Relaxed crystal structures

AgAlS2 (Pmc21), relaxed in HSE06:
{"group": "Pmc2_1", "cell": {"a": 3.72, "b": 7.099, "c": 6.49}, "sites": [["Al", "2a", 0, 0.1522, 0], ["Ag", "2b", 0.5, 0.6668, 0.0167], ["S", "2a", 0, 0.1315, 0.348], ["S", "2b", 0.5, 0.6816, 0.4077]]}

AgAlS2 (Pmn21), relaxed in HSE06:
{"group": "Pmn2_1", "cell": {"a": 3.794, "b": 7.275, "c": 6.323}, "sites": [["Al", "2a", 0, 0.9092, 0], ["Ag", "2a", 0, 0.585, 0.5258], ["S", "2a", 0, 0.9319, 0.3736], ["S", "2a", 0, 0.6263, 0.9147]]}

AgAlS2 (Cmmm), relaxed in HSE06:
{"group": "Cmmm", "cell": {"a": 9.334, "b": 10.577, "c": 3.72}, "sites": [["Al", "4g", 0.1614, 0, 0], ["Ag", "4j", 0, 0.3251, 0.5], ["S", "4i", 0, 0.1589, 0], ["S", "4h", 0.302, 0, 0.5]]}

AuAlS2 (I-42d), relaxed in HSE06:
{"group": "I-42d", "cell": {"a": 5.622, "c": 10.575}, "sites": [["Au", "4a", 0, 0, 0], ["Al", "4b", 0, 0, 0.5], ["S", "8d", 0.2895, 0.25, 0.125]]}

AgAlS2 (P-4m2), relaxed in HSE06:
{"group": "P-4m2", "cell": {"a": 3.741, "c": 6.101}, "sites": [["Al", "1a", 0, 0, 0], ["Ag", "1c", 0.5, 0.5, 0.5], ["S", "2g", 0, 0.5, 0.2121]]}
